Relaxed structures: amorphous SiO2/HfO2 with an oxide layer of 75% Th and 25% Li

Each slab has the added oxide between SiO2 below and HfO2 above. Learned potentials melted, quenched and relaxed it. DFT then relaxed only its middle, for up to 12 steps.

A slab (Hf24Li2O109Si24Th6), relaxed in r2SCAN:
165
Lattice="10.5 0 0 0 10.5 0 0 0 30" pbc="T T F"
O 2.996 5.014 5.44
O 5.366 3.873 5.841
O 5.246 6.572 5.78
Si 4.455 5.193 6.143
O 0.257 4.085 6.404
O 7.318 8.254 6.375
Si 1.819 4.564 6.507
O 7.016 1.911 6.579
O 10.146 8.079 6.729
Si 5.887 7.631 6.865
O 3.101 0.407 6.961
O 2.465 3.141 7.028
Si 5.922 2.995 7.101
O 4.772 8.794 7.118
O 1.563 6.036 7.171
Si 8.675 8.676 7.213
O 8.685 10.321 7.262
O 2.119 8.527 7.547
Si 8.118 1.306 7.613
Si 0.922 7.451 7.61
Si 3.167 1.871 7.709
O 9.255 2.443 7.724
Si 3.418 9.474 7.694
O 4.248 5.209 7.801
O 4.739 2.2 7.857
Si 10.026 3.853 7.858
O 6.521 4.073 8.192
O 6.17 6.789 8.239
O 9.201 5.213 8.258
O 8.483 7.932 8.638
Si 5.619 5.339 8.711
O 7.323 1.287 9.028
O 0.644 3.569 9.011
O 0.328 7.123 9.103
O 2.486 1.594 9.164
Si 9.276 6.598 9.157
O 3.622 9.763 9.297
Si 2.64 0.287 10.121
O 5.414 5.377 10.283
Si 7.899 1.205 10.54
O 8.561 6.213 10.538
O 1.262 10.039 10.499
O 9.202 0.24 10.582
Si 0.955 3.387 10.599
Li 5.024 9.437 10.674
O 2.414 3.959 11.03
O 0.713 1.877 11.163
O 8.328 2.619 11.182
O 4.59 7.85 11.278
Si 0.128 0.346 11.374
O 6.644 0.53 11.356
O 3.519 0.656 11.408
O 10.384 4.27 11.463
Si 5.144 6.42 11.547
Si 8.13 6.208 12.112
Si 9.185 3.464 12.304
O 6.584 6.572 12.333
Si 3.178 4.229 12.458
O 4.145 5.499 12.477
O 4.039 2.886 12.787
O 8.297 4.723 12.776
Li 0.292 5.98 12.825
O 9.206 7.184 12.81
Si 3.662 1.309 12.889
O 10.471 10.315 12.88
Si 6.548 0.41 12.977
O 4.961 0.45 13.436
O 9.883 2.631 13.471
O 7.088 9.511 13.529
O 2.007 4.511 13.569
O 7.293 1.655 13.671
O 2.394 1.151 13.816
Th 9.622 8.684 14.452
O 0.705 6.508 14.673
Th 0.58 1.538 15.019
Si 1.514 5.173 15.005
Th 5.492 8.771 15.143
Si 7.738 1.39 15.237
O 9.012 0.372 15.264
O 3.478 7.787 15.399
O 7.91 8.013 15.629
O 0.943 9.731 15.653
O 0.643 3.98 15.78
O 6.402 0.786 15.943
O 8.299 2.748 15.889
O 5.808 6.589 15.964
O 2.767 5.138 16.081
O 3.91 10.22 16.183
O 5.344 3.402 16.493
O 2.766 2.209 16.613
Hf 2.444 8.807 16.616
Hf 4.629 1.514 16.771
Hf 4.74 5.173 16.866
Hf 7.297 7.243 17.375
O 6.079 8.943 17.401
Hf 1.827 3.73 17.538
O 8.785 5.866 17.6
O 0.372 2.205 17.715
Th 8.858 3.619 17.774
O 1.259 7.648 17.862
O 6.156 5.624 18.311
O 8.791 8.284 18.352
O 0.307 4.718 18.492
O 3.456 4.741 18.482
O 3.571 8.771 18.535
O 4.685 1.057 18.736
O 8.828 1.471 18.803
Hf 10.306 6.709 18.836
Hf 5.411 9.428 19.195
Hf 0.234 1.559 19.678
O 1.982 2.895 19.76
O 7.247 3.455 19.786
O 6.562 7.83 19.81
O 1.777 0.292 19.958
O 0.029 8.393 20.106
O 6.981 10.361 20.133
Hf 3.443 1.456 20.321
O 1.52 6.234 20.293
Th 2.177 8.455 20.255
Hf 8.495 8.75 20.252
Hf 2.933 4.867 20.409
Hf 7.859 1.639 20.486
Th 6.697 5.55 20.471
O 8.831 6.593 20.603
O 9.473 0.04 20.884
O 9.682 2.808 20.879
O 4.346 6.308 20.877
O 4.218 10.104 20.905
O 4.301 3.214 20.954
O 2.973 1.42 22.55
O 8.224 1.42 22.539
O 2.974 4.898 22.548
O 8.225 4.897 22.54
O 2.986 8.408 22.545
O 8.238 8.409 22.535
O 0.254 1.411 22.745
O 5.502 1.41 22.744
O 0.254 4.904 22.746
O 5.503 4.904 22.744
O 0.265 8.407 22.736
O 5.513 8.408 22.733
Hf 4.386 3.158 23.036
Hf 9.637 3.156 23.029
Hf 4.398 6.656 23.027
Hf 9.65 6.655 23.022
Hf 4.397 10.158 23.029
Hf 9.65 10.157 23.02
Hf 1.728 1.408 24.136
Hf 6.981 1.409 24.128
Hf 1.729 4.903 24.135
Hf 6.981 4.903 24.128
Hf 1.736 8.406 24.129
Hf 6.987 8.407 24.12
O 3.024 3.159 24.517
O 8.274 3.158 24.508
O 3.032 6.656 24.499
O 5.842 6.661 24.549
O 8.282 6.656 24.491
O 3.031 10.159 24.501
O 8.283 10.16 24.489
O 0.58 3.156 24.559
O 5.833 3.158 24.557
O 0.591 6.66 24.553
O 0.59 10.154 24.552
O 5.843 10.155 24.55

A slab (Hf24Li2O109Si24Th6), relaxed in r2SCAN:
165
Lattice="10.5 0 0 0 10.5 0 0 0 29" pbc="T T F"
O 10.183 8.895 5.027
O 0.717 1.18 5.25
O 9.416 6.224 5.299
O 10.373 3.712 5.376
O 7.665 4.291 5.648
O 4.187 0.811 5.745
Si 0.645 10.102 5.722
O 5.076 3.48 5.79
Si 9.2 7.764 5.793
O 7.568 8.087 5.847
O 2.51 2.918 5.927
O 2.205 9.547 5.878
Si 9.216 4.729 5.952
Si 0.905 2.618 6.053
O 4.89 8.663 6.2
Si 3.995 2.358 6.319
Si 6.223 4.49 6.396
O 5.842 6.102 6.358
Si 3.746 9.859 6.419
Si 6.169 7.696 6.656
O 10.27 10.38 7.056
O 9.73 7.758 7.328
O 9.373 4.705 7.582
O 0.59 2.769 7.673
O 4.166 2.169 7.939
O 6.368 3.982 7.924
O 3.679 10.112 8.039
Si 9.988 9.17 8.07
O 6.127 0.39 8.221
O 6.428 7.874 8.279
Si 10.389 3.931 8.595
Si 4.596 0.791 8.702
O 0.977 9.071 8.69
O 8.571 9.499 8.747
O 3.846 4.738 8.842
O 1.145 4.922 8.848
O 2.589 7.069 9.052
Si 7.486 0.158 9.197
Si 5.398 4.347 9.2
Si 2.53 5.48 9.402
O 8.3 1.507 9.513
O 5.979 5.749 9.829
Si 6.025 7.354 9.755
Si 1.719 8.208 9.816
O 9.701 3.55 9.959
O 4.695 8.237 9.983
O 4.304 0.511 10.266
O 5.442 3.142 10.273
O 6.928 10.209 10.644
Si 8.908 2.38 10.776
O 0.657 7.427 10.761
Si 4.123 9.484 10.838
O 2.536 9.178 10.866
O 2.378 5.39 11.043
O 6.911 7.7 11.119
O 7.657 3.103 11.559
O 9.967 1.656 11.745
Si 1.098 6.187 11.728
Si 6.016 3.111 11.848
Si 6.625 9.174 11.824
O 10.252 5.392 12.052
Li 7.254 5.473 12.211
O 5.027 9.371 12.198
O 5.496 4.529 12.472
O 5.582 1.9 12.797
O 1.767 6.755 13.099
O 7.473 9.447 13.128
O 1.543 3.705 13.463
Th 0.964 1.361 13.554
O 10.126 9.65 13.682
Hf 10.213 4.522 13.843
O 8.104 4.822 13.758
Th 3.64 5.121 13.932
Si 8.593 9.428 14.315
O 9.852 2.619 14.421
Hf 0.653 7.998 14.415
O 3.044 1.564 14.576
O 2.277 9.073 14.691
O 8.744 7.884 14.806
Th 5.486 1.084 14.968
Si 7.272 4.355 15.069
O 0.122 6.034 15.068
O 5.758 4.91 15.229
O 3.794 7.001 15.193
O 7.199 2.736 15.313
O 8.151 0.049 15.372
O 4.802 9.529 15.449
Si 3.543 8.546 15.648
O 3.134 4.237 15.78
O 0.764 0.84 15.866
O 8.291 4.83 16.288
O 0.31 8.274 16.339
Hf 2.559 2.308 16.419
Th 9.132 2.011 16.527
Hf 9.207 6.676 16.486
O 4.633 2.249 16.608
O 0.78 3.339 16.961
O 2.942 8.708 17.199
Hf 1.093 9.824 17.387
Th 4.846 4.709 17.477
O 2.419 0.853 17.933
O 7.03 0.92 17.872
O 8.666 8.014 17.861
O 6.479 6.132 17.975
O 2.818 5.91 18.059
O 10.21 5.901 18.056
O 9.865 0.317 18.165
O 3.092 3.373 18.43
Hf 1.28 4.603 18.472
O 8.987 2.941 18.636
Li 7.902 4.575 18.718
Hf 7.887 9.701 18.658
O 6.143 3.589 18.983
O 6.088 8.893 18.965
O 0.898 8.57 19.064
Th 2.948 7.577 19.439
Hf 6.409 1.806 19.561
Hf 2.767 1.835 19.69
Hf 6.611 7.124 19.684
Hf 9.867 7.251 19.688
Hf 10.022 1.726 19.785
O 1.035 3.14 19.857
O 4.633 1.034 20.098
O 4.753 6.314 20.13
O 8.159 0.778 20.219
O 8.284 5.923 20.159
O 1.18 6.086 20.169
O 8.386 8.562 20.239
O 1.23 0.623 20.258
O 2.961 1.956 21.848
O 6.46 1.954 21.849
O 9.967 1.959 21.85
O 2.959 7.206 21.847
O 6.464 7.203 21.844
O 9.971 7.208 21.848
O 2.958 4.679 22.045
O 6.46 4.676 22.041
O 9.961 4.679 22.041
O 2.962 9.929 22.048
O 6.461 9.926 22.042
O 9.963 9.929 22.047
Hf 1.212 0.544 22.334
Hf 4.71 0.542 22.333
Hf 8.21 0.541 22.334
Hf 1.21 5.796 22.331
Hf 4.708 5.791 22.327
Hf 8.21 5.791 22.329
Hf 2.957 3.206 23.433
Hf 6.458 3.205 23.433
Hf 9.961 3.208 23.434
Hf 2.962 8.455 23.433
Hf 6.461 8.453 23.431
Hf 9.964 8.457 23.435
O 1.211 1.914 23.806
O 4.709 1.909 23.806
O 8.207 1.91 23.805
O 1.211 7.162 23.807
O 4.712 7.157 23.8
O 8.212 7.159 23.8
O 1.207 4.356 23.86
O 4.709 4.351 23.855
O 8.209 4.352 23.856
O 1.213 9.605 23.863
O 4.713 9.599 23.858
O 8.209 9.601 23.859

A slab (Hf24Li2O109Si24Th6), relaxed in r2SCAN:
165
Lattice="10.5 0 0 0 10.5 0 0 0 29" pbc="T T F"
O 1.71 0.561 5.276
O 2.025 3.406 5.404
O 8.828 3.955 5.715
O 2.77 6.049 5.666
O 9.518 6.581 5.656
O 4.935 7.755 5.779
O 2.35 8.626 5.784
O 10.242 9.147 5.75
Si 1.447 2 5.997
O 10.325 1.927 6.12
Si 1.227 9.735 6.12
O 7.623 1.511 6.225
Si 3.375 7.465 6.234
O 7.717 8.217 6.331
Si 2.111 4.739 6.38
Si 9.323 7.994 6.438
Si 8.882 2.516 6.492
Si 9.522 5.212 6.499
Si 6.15 8.318 6.751
O 5.924 9.937 6.843
O 0.576 4.932 6.878
Si 6.875 0.625 7.391
O 2.175 1.933 7.455
O 3.033 4.495 7.676
O 1.116 10.161 7.709
O 8.635 5.38 7.866
O 3.365 7.484 7.86
O 9.944 7.774 7.944
O 8.842 2.826 8.09
O 5.944 7.46 8.131
O 8.086 10.448 8.236
O 5.98 1.523 8.383
Si 1.67 0.915 8.607
Si 8.258 4.146 8.841
Si 4.543 7.228 8.949
O 6.67 3.954 9.065
O 4.162 3.121 9.246
Si 3.371 4.506 9.21
O 2.837 0.122 9.448
Si 5.68 2.725 9.38
Si 10.471 8.105 9.438
O 1.559 8.306 9.542
O 4.329 5.753 9.597
O 0.9 1.833 9.685
Si 8.369 10.342 9.893
O 9.677 9.393 9.992
O 2.07 4.271 10.148
O 4.176 8.353 10.063
Si 2.753 9.174 10.232
O 8.951 4.214 10.298
O 10.152 6.892 10.467
O 7.065 9.666 10.664
O 8.726 1.125 10.773
Si 1.606 2.835 10.756
O 5.674 2.32 10.965
O 2.901 2.117 11.418
Li 7.364 2.056 11.654
O 4.78 0.087 11.791
O 0.433 3.126 11.845
Si 9.472 3.962 11.816
O 2.341 9.376 11.762
Si 4.414 1.671 11.851
Si 10.475 6.762 12.055
Si 6.284 9.934 12.09
O 1.58 6.61 12.331
O 9.723 5.386 12.506
O 8.515 3.028 12.686
O 9.794 7.936 12.931
O 7.045 0.625 12.961
Li 7.809 7.545 12.994
O 6.207 8.612 12.993
Th 9.589 1.007 13.196
O 4.486 2.22 13.349
O 1.438 0.878 13.584
Si 2.254 6.293 13.807
O 2.545 4.717 13.99
O 3.537 7.307 14.002
Th 2.371 9.377 13.969
O 9.291 10.004 14.633
Th 2.399 2.669 14.695
O 10.468 2.618 14.818
O 1.129 6.868 14.839
O 7.653 7.037 14.836
O 4.234 10.254 14.882
Th 5.946 1.38 15.043
O 8.42 4.337 15.239
Th 5.496 8.049 15.271
Th 9.713 7.964 15.404
O 5.277 5.667 15.609
O 4.408 2.871 15.816
Si 9.259 3.095 15.805
O 8.168 1.844 15.891
O 1.138 9.46 15.902
O 6.707 9.894 15.989
Hf 7.156 5.469 16.226
O 2.252 3.565 16.864
Hf 4.242 4.505 17.016
O 9.935 3.643 17.194
O 6.762 7.159 17.238
O 4.07 8.418 17.213
O 10.051 6.416 17.299
Hf 8.015 0.182 17.486
O 6.116 1.353 17.524
O 6.276 4.174 17.487
O 2.807 5.986 17.496
O 2.833 0.738 17.602
O 9.928 1.068 17.557
O 9.373 9.052 17.692
Hf 0.979 10.301 17.709
Hf 1.014 4.993 17.785
Hf 4.757 10.228 18.103
O 6.669 9.523 18.555
O 4.29 3.563 18.836
O 1.283 8.693 18.823
Hf 3.057 7.54 18.898
Hf 2.733 2.271 19.045
Hf 6.326 2.743 19.029
Hf 9.914 7.526 18.984
Hf 9.729 2.502 19.07
Hf 6.255 7.637 19.099
O 1.071 3.584 19.226
O 8.105 3.603 19.262
O 8.069 1.098 19.369
O 4.668 6.35 19.447
O 1.061 1.019 19.517
O 1.056 6.266 19.456
O 8.101 6.774 19.513
O 4.524 1.151 19.564
O 4.427 8.932 19.58
O 9.816 2.272 21.15
O 9.821 7.518 21.146
O 2.822 2.268 21.156
O 6.323 2.276 21.161
O 2.831 7.517 21.151
O 6.338 7.524 21.155
O 9.826 4.99 21.347
O 2.829 10.241 21.343
O 9.824 10.245 21.34
O 2.828 4.989 21.352
O 6.326 4.996 21.358
O 6.327 10.245 21.35
Hf 1.075 0.857 21.629
Hf 4.578 0.86 21.641
Hf 8.075 0.864 21.635
Hf 1.077 6.103 21.633
Hf 4.578 6.108 21.64
Hf 8.08 6.111 21.637
Hf 2.823 3.518 22.743
Hf 6.324 3.525 22.747
Hf 9.823 3.519 22.739
Hf 2.829 8.771 22.734
Hf 6.332 8.773 22.74
Hf 9.827 8.772 22.73
O 1.068 2.223 23.104
O 4.57 2.226 23.117
O 8.076 2.23 23.113
O 1.077 7.475 23.099
O 4.582 7.476 23.11
O 8.087 7.479 23.112
O 1.074 4.666 23.167
O 4.571 4.669 23.172
O 8.077 4.674 23.168
O 1.078 9.917 23.154
O 4.577 9.917 23.164
O 8.08 9.923 23.161

A slab (Hf24Li2O109Si24Th6), relaxed in r2SCAN:
165
Lattice="10.5 0 0 0 10.5 0 0 0 29" pbc="T T F"
O 8.546 9.016 5.046
O 9.991 1.163 5.243
O 8.214 6.169 5.276
O 1.482 3.083 5.671
O 9.409 3.753 5.689
Si 7.879 7.685 5.81
Si 9.007 10.452 5.798
O 6.736 4.058 5.872
O 7.59 0.715 6.014
Si 10.462 2.546 6.032
O 2.165 5.665 5.955
O 6.249 7.796 5.965
Si 8.198 4.75 6.119
O 4.088 3.887 6.292
O 3.49 7.952 6.258
Si 2.477 4.132 6.439
O 5.176 10.099 6.481
Si 4.969 8.501 6.703
Si 5.566 3.624 6.92
Si 2.273 7.023 6.853
O 0.841 7.789 6.902
Si 6.334 0.602 7.033
O 9.816 9.944 7.123
O 5.664 2.043 7.233
O 8.616 7.689 7.247
O 10.492 2.224 7.615
Si 10.016 8.405 7.624
O 8.33 4.993 7.735
O 2.137 4.033 8.024
O 5.89 4.426 8.319
O 4.992 8.235 8.292
O 6.987 0.029 8.398
O 2.608 6.528 8.378
Si 1.231 2.76 8.622
O 2.289 1.549 8.964
Si 7.31 4.896 9
O 0.188 8.262 9.136
Si 5.806 9.504 9.19
Si 1.491 7.127 9.546
O 4.582 0.012 9.658
O 0.347 3.349 9.819
O 8.032 3.689 9.827
O 7.034 6.213 9.828
Si 3.225 0.875 10.155
O 0.523 6.052 10.244
O 6.808 8.768 10.255
Si 9.429 3.378 10.597
O 2.352 7.814 10.724
Li 9.707 9.047 10.768
Si 7.262 7.342 10.95
O 2.267 10.355 10.942
O 3.584 2.067 11.148
O 9.414 1.947 11.326
O 8.88 7.242 11.322
Si 10.108 6.097 11.614
O 9.518 4.58 11.686
Si 2.041 9.025 11.835
O 2.671 4.428 12.184
O 6.318 7.192 12.212
O 0.426 9.015 12.163
Si 3.597 3.114 12.405
O 5.175 3.391 12.527
Li 3.437 6.703 12.499
Si 8.988 1.681 12.881
O 9.03 0.068 13.029
O 7.489 2.268 12.971
O 0.451 6.204 12.958
O 2.974 8.775 13.084
O 7.069 4.936 13.237
Si 6.472 3.427 13.471
Si 6.189 6.283 13.585
Si 10.195 9.547 13.62
O 2.986 2.541 13.816
O 4.609 6.08 13.839
O 9.91 2.554 13.91
Th 1.169 4.235 13.971
O 0.813 10.411 14.339
O 9.548 8.336 14.422
O 6.816 7.022 14.846
O 6.223 3.197 15.022
Th 2.871 10.238 15.188
O 4.882 8.958 15.572
O 4.759 0.996 15.785
O 10.426 4.797 15.824
O 2.503 4.864 15.752
O 7.769 0.944 15.932
Th 8.726 6.97 16.037
Th 8.728 2.878 16.122
Th 4.078 6.874 16.05
Th 4.163 3.1 16.192
O 2.18 8.34 16.247
O 2.177 1.617 16.346
Hf 6.241 10.285 16.376
O 7.839 4.911 16.467
O 5.176 5.058 16.822
O 7.568 8.787 16.977
Hf 1.129 4.926 17.557
O 10.487 6.869 17.694
O 0.038 2.862 17.756
O 5.089 7.327 18.034
O 2.551 6.484 18.128
O 2.845 10.142 18.113
O 0.286 10.215 18.051
O 7.961 3.083 18.249
O 2.58 3.425 18.208
Hf 6.697 4.669 18.221
Hf 1.497 8.428 18.23
Hf 1.61 1.419 18.273
O 5.299 2.929 18.261
O 7.801 6.591 18.418
O 5.753 10.204 18.361
Hf 6.704 8.332 18.782
O 0.11 4.901 19.365
Hf 9.473 6.581 19.647
Hf 9.412 3.083 19.655
Hf 4.006 3.424 19.698
O 5.342 5.099 19.708
Hf 4.024 6.672 19.693
Hf 4.156 10.032 19.661
O 0.146 8.318 19.82
Hf 9.681 10.27 19.805
O 3.207 1.44 19.997
O 0.354 1.481 19.953
O 2.799 8.447 20.012
O 8.184 8.61 20.127
O 8.321 1.284 20.15
O 8.201 4.832 20.187
O 5.314 8.408 20.247
O 2.88 5.01 20.266
O 4.098 3.179 21.816
O 9.349 3.18 21.823
O 4.1 6.678 21.814
O 9.351 6.676 21.821
O 4.1 10.175 21.814
O 9.352 10.178 21.823
O 1.57 3.182 22.011
O 6.823 3.184 22.014
O 1.573 6.681 22.012
O 6.825 6.684 22.015
O 1.572 10.183 22.013
O 6.824 10.184 22.013
Hf 2.686 1.433 22.298
Hf 7.938 1.433 22.305
Hf 2.687 4.932 22.299
Hf 7.939 4.933 22.307
Hf 2.688 8.432 22.299
Hf 7.94 8.433 22.306
Hf 0.104 3.181 23.405
Hf 5.351 3.182 23.4
Hf 0.103 6.681 23.405
Hf 5.351 6.682 23.4
Hf 0.104 10.182 23.406
Hf 5.351 10.181 23.399
O 1.249 1.433 23.826
O 4.056 1.43 23.769
O 6.497 1.432 23.827
O 9.308 1.433 23.778
O 1.251 4.931 23.825
O 4.058 4.933 23.77
O 6.498 4.932 23.828
O 9.309 4.934 23.781
O 1.25 8.433 23.825
O 4.058 8.43 23.772
O 6.498 8.434 23.827
O 9.31 8.429 23.779

A slab (Hf24Li2O109Si24Th6), relaxed in r2SCAN:
165
Lattice="10.5 0 0 0 10.5 0 0 0 29" pbc="T T F"
O 1.194 2.421 5.05
O 9.444 0.815 5.409
O 1.853 4.984 5.432
O 3.773 2.955 5.475
O 1.628 7.661 5.527
O 5.391 8.342 5.684
O 7.312 9.922 5.708
O 5.031 0.62 5.824
Si 2.246 3.444 5.767
O 3.962 6.274 5.754
O 1.341 10.381 5.828
Si 0.433 1.247 5.871
O 9.752 8.802 5.998
Si 2.404 6.354 6.122
O 6.418 5.698 6.255
Si 0.856 8.887 6.266
Si 5.823 9.786 6.297
Si 8.786 10.09 6.261
Si 4.861 2.137 6.382
O 6.269 3.005 6.394
Si 5.295 6.881 6.397
Si 6.443 4.4 7.247
O 0.125 1.775 7.375
O 2.088 3.343 7.366
O 2.34 6.485 7.751
O 4.353 1.982 7.933
O 1.108 8.76 7.863
O 5.719 9.681 7.926
O 8.699 10.322 7.876
O 5.27 7.155 7.999
O 5.158 4.375 8.242
O 7.704 4.504 8.278
Si 0.986 2.712 8.355
Si 1.553 7.498 8.765
Si 5.941 8.342 8.855
O 0.121 3.906 9.002
Si 4.961 3.049 9.145
O 0.149 6.69 9.171
O 7.531 8.381 9.228
Si 8.122 9.937 9.33
O 1.618 1.858 9.584
O 6.87 0.318 9.946
Si 7.375 4.577 9.867
Si 10.382 5.229 9.877
O 6.408 3.18 10.019
O 2.512 7.748 10.009
O 5.069 8.387 10.248
O 3.801 3.148 10.257
O 6.57 5.836 10.411
O 8.896 4.888 10.489
Si 2.613 2.207 10.815
O 8.965 10.146 10.768
O 1.119 5.257 10.933
Si 3.734 7.851 11.07
O 3.306 0.882 11.413
Si 7.434 0.133 11.498
O 1.787 2.945 12.019
O 4.293 6.683 12.018
O 3.112 8.896 12.148
Si 1.305 4.487 12.326
Th 6.704 7.07 12.265
O 6.899 9.342 12.27
O 7.4 1.467 12.36
Li 10.256 10.36 12.629
Si 2.972 10.395 12.662
O 10.344 4.531 12.98
O 8.671 6.631 13.236
O 1.532 0.292 13.272
O 6.089 4.95 13.27
O 2.336 5.153 13.329
O 4.005 0.088 13.928
O 4.22 2.88 13.909
Th 6.424 2.855 13.878
Si 9.605 5.582 13.986
Th 4.179 5.562 14.357
O 5.551 7.545 14.418
O 9.459 9.785 14.363
O 8.667 1.832 14.784
O 8.684 4.419 14.759
Th 2.448 1.912 14.951
O 0.18 6.338 14.963
Si 8.463 0.233 15.228
O 6.853 0.041 15.258
O 0.516 3.099 15.282
Si 9.433 3.132 15.453
Th 4.907 9.247 15.532
Th 0.349 8.516 15.8
O 5.84 3.846 15.889
O 3.212 7.391 15.92
O 3 4.1 16
Li 1.256 4.932 16.123
O 2.114 10.31 16.077
O 9.075 0.077 16.737
O 3.931 1.544 16.92
O 9.19 7.717 16.88
O 8.99 3.211 16.971
Hf 4.447 3.554 17.176
O 4.591 5.64 17.796
O 4.138 9.038 17.846
O 1.595 5.825 17.938
Hf 3.164 7.105 17.93
Hf 2.648 0.195 18.034
O 1.473 1.811 18.048
O 1.454 8.785 18.043
O 6.764 8.986 18.116
O 6.717 1.941 18.242
Hf 8.003 0.237 18.443
O 7.346 5.471 18.441
Hf 8.214 7.416 18.552
Hf 8.156 3.527 18.677
O 9.125 1.64 19.323
O 4.581 3.593 19.272
O 9.117 9.288 19.285
O 9.902 4.016 19.458
O 4.225 0.352 19.59
Hf 5.638 5.535 19.633
O 9.828 6.907 19.596
Hf 0.537 2.152 19.717
Hf 0.789 5.457 19.72
O 4.39 7.228 19.703
Hf 5.391 9.008 19.653
Hf 0.455 8.757 19.807
Hf 5.486 1.9 19.864
O 1.407 0.151 20.09
O 6.775 0.165 20.231
O 6.845 7.303 20.214
O 1.759 3.714 20.294
O 6.868 3.68 20.31
O 1.772 7.229 20.281
O 0.454 1.963 21.896
O 5.704 1.962 21.898
O 0.453 5.465 21.895
O 5.703 5.465 21.897
O 0.453 8.965 21.895
O 5.703 8.962 21.895
O 2.982 1.956 22.093
O 8.232 1.957 22.093
O 2.982 5.455 22.092
O 8.232 5.455 22.095
O 2.982 8.956 22.092
O 8.232 8.956 22.092
Hf 1.868 0.206 22.381
Hf 7.119 0.205 22.38
Hf 1.869 3.706 22.38
Hf 7.119 3.707 22.382
Hf 1.869 7.206 22.379
Hf 7.119 7.206 22.381
Hf 4.455 1.955 23.483
Hf 9.706 1.957 23.482
Hf 4.454 5.455 23.482
Hf 9.705 5.456 23.48
Hf 4.455 8.954 23.48
Hf 9.705 8.956 23.481
O 0.5 0.211 23.854
O 3.31 0.205 23.907
O 5.75 0.208 23.853
O 8.56 0.206 23.905
O 0.5 3.711 23.851
O 3.309 3.705 23.907
O 5.75 3.71 23.853
O 8.559 3.706 23.909
O 0.501 7.211 23.851
O 3.309 7.205 23.905
O 5.75 7.211 23.854
O 8.56 7.206 23.906

A slab (Hf24Li2O109Si24Th6), relaxed in r2SCAN:
165
Lattice="10.5 0 0 0 10.5 0 0 0 29" pbc="T T F"
O 4.05 3.231 5.125
O 6.595 4.036 5.198
O 1.349 4.02 5.378
O 7.47 6.649 5.389
O 6.12 1.372 5.535
O 5.039 7.69 5.544
O 3.249 5.728 5.608
Si 5.555 2.891 5.71
O 6.96 9.418 5.745
O 9.084 4.483 5.797
Si 2.902 4.169 5.858
Si 7.578 5.099 5.962
Si 6.583 7.89 6.025
O 8.576 0.774 6.217
Si 0.034 3.964 6.362
Si 3.808 7.034 6.372
Si 7.029 0.372 6.471
O 2.605 8.134 6.482
O 0.534 10.145 6.714
O 0.008 2.388 6.75
Si 9.966 0.881 7.027
O 5.448 2.96 7.317
O 2.979 3.756 7.449
Si 1.488 8.949 7.368
O 6.995 5.216 7.498
O 0.316 5.029 7.554
O 6.71 7.757 7.649
O 4.504 6.445 7.746
O 0.514 7.755 7.924
O 6.599 0.377 8.096
Si 6.077 6.374 8.216
Si 4.164 3.02 8.274
O 2.411 9.719 8.454
O 9.461 0.794 8.556
Si 0.559 6.25 8.565
O 3.743 1.508 8.682
O 4.754 8.969 9.146
Si 6.053 9.769 9.134
Si 2.65 0.503 9.423
O 9.557 6.262 9.365
O 4.904 3.851 9.49
O 1.263 1.298 9.621
O 1.762 6.329 9.583
Li 3.307 7.511 9.609
O 6.152 6.528 9.779
Si 10.313 0.54 9.961
O 0.005 9.561 10.417
O 6.871 9.813 10.514
O 9.877 4.048 10.722
Li 0.449 7.863 10.695
Si 9.326 5.561 10.779
O 3.14 10.481 10.891
Si 4.865 3.773 11.105
O 9.63 1.473 11.151
O 3.308 3.369 11.252
Si 6.424 6.266 11.319
O 7.793 5.41 11.416
Si 9.99 2.87 11.825
O 5.222 5.272 11.794
O 3.122 7.917 11.777
O 5.877 2.831 11.932
O 10.033 6.471 11.902
Si 6.511 9.307 12.038
O 6.611 7.665 12.111
Si 3.411 9.537 12.172
O 0.998 2.922 12.456
Si 2.393 3.729 12.514
O 2.169 5.347 12.515
O 5.013 9.697 12.495
Si 2.735 6.812 12.962
O 7.619 10.054 12.959
O 9.071 3.264 13.125
O 2.508 9.848 13.481
O 1.372 7.366 13.68
O 3.242 3.269 13.784
Th 6.776 3.311 13.923
Th 9.958 5.806 14.015
O 3.922 6.741 14.029
Si 8.39 10.407 14.345
O 10.029 10.424 14.376
Hf 1.172 9.04 14.79
O 8.106 1.446 14.915
O 0.56 4.257 15.016
O 9.883 7.752 15.068
O 8.155 4.685 15.209
O 5.667 1.89 15.397
O 5.349 4.716 15.457
O 7.738 9.415 15.461
Th 10.193 2.469 15.624
Th 3.738 2.999 15.85
Hf 3.915 6.487 16.018
O 2.56 8.124 16.055
O 1.708 1.567 16.203
O 2.711 4.974 16.366
Hf 9.066 8.553 16.7
O 0.439 9.378 16.775
O 5.455 6.728 17.318
Th 6.841 1.265 17.355
Th 6.952 5.087 17.38
O 8.441 2.878 17.508
O 5.652 3.204 17.723
O 8.454 6.915 17.684
O 8.444 10.198 17.794
O 0.496 3.242 17.86
O 0.572 6.581 17.918
Hf 1.796 8.327 18.042
O 2.838 10.19 18.05
O 3.047 3.082 18.12
O 3.08 6.679 18.112
Hf 1.801 1.448 18.285
Hf 1.74 4.935 18.349
O 5.385 1.164 19.109
O 0.157 1.182 19.32
O 0.144 8.623 19.257
O 5.432 8.591 19.334
Hf 9.496 3.164 19.378
Hf 9.581 6.672 19.437
Hf 4.519 3.241 19.502
O 5.532 5.04 19.46
Hf 4.552 6.82 19.462
O 8.266 4.879 19.604
Hf 4.206 10.097 19.581
Hf 9.302 10.126 19.601
O 0.245 4.88 19.761
O 8.199 1.48 19.934
O 2.967 1.435 20.018
O 3.017 4.822 19.956
O 2.9 8.39 19.961
O 8.302 8.351 20.044
O 4.146 3.156 21.615
O 9.395 3.158 21.609
O 4.143 6.655 21.608
O 9.393 6.656 21.603
O 4.148 10.16 21.614
O 9.397 10.161 21.607
O 1.616 3.157 21.808
O 6.865 3.155 21.807
O 1.612 6.658 21.797
O 6.863 6.656 21.797
O 1.618 10.16 21.808
O 6.865 10.156 21.805
Hf 2.732 1.409 22.099
Hf 7.981 1.406 22.092
Hf 2.729 4.909 22.092
Hf 7.979 4.907 22.086
Hf 2.729 8.406 22.09
Hf 7.979 8.406 22.084
Hf 0.141 3.157 23.197
Hf 5.393 3.155 23.2
Hf 0.14 6.657 23.189
Hf 5.393 6.654 23.192
Hf 0.143 10.156 23.195
Hf 5.394 10.154 23.199
O 1.286 1.408 23.622
O 4.095 1.41 23.578
O 6.538 1.404 23.618
O 9.344 1.409 23.569
O 1.285 4.91 23.616
O 4.094 4.91 23.57
O 6.537 4.908 23.614
O 9.342 4.912 23.565
O 1.287 8.404 23.614
O 4.096 8.405 23.564
O 6.539 8.402 23.614
O 9.345 8.408 23.56
